Relaxed structures: NaLiBa2H6

In NaLiBa2H6, a fraction x of the Ba atoms was replaced by Sr. Every composition used one cell of 20 atoms with 4 of these sites, and the atoms and the lattice relaxed.

NaLiBa2H6 (I4/mmm), relaxed in PBE (VASP):
{"group": "I4/mmm", "cell": {"a": 5.847, "c": 8.268}, "sites": [["Ba", "4d", 0, 0.5, 0.25], ["H", "4e", 0, 0, 0.2372], ["H", "8h", 0.2372, 0.2372, 0], ["Li", "2a", 0, 0, 0], ["Na", "2b", 0, 0, 0.5]]}

NaLiBaSrH6 (I-4m2), relaxed in PBE (VASP):
{"group": "I-4m2", "cell": {"a": 5.727, "c": 8.098}, "sites": [["Ba", "2c", 0, 0.5, 0.25], ["H", "4e", 0, 0, 0.2371], ["H", "8g", 0.2371, 0.2371, 0], ["Li", "2a", 0, 0, 0], ["Na", "2b", 0, 0, 0.5], ["Sr", "2d", 0, 0.5, 0.75]]}

NaLiSr2H6 (Fm-3m), relaxed in PBE (VASP):
{"group": "Fm-3m", "cell": {"a": 7.911}, "sites": [["H", "24e", 0, 0, 0.2369], ["Li", "4a", 0, 0, 0], ["Na", "4b", 0, 0, 0.5], ["Sr", "8c", 0.25, 0.25, 0.25]]}
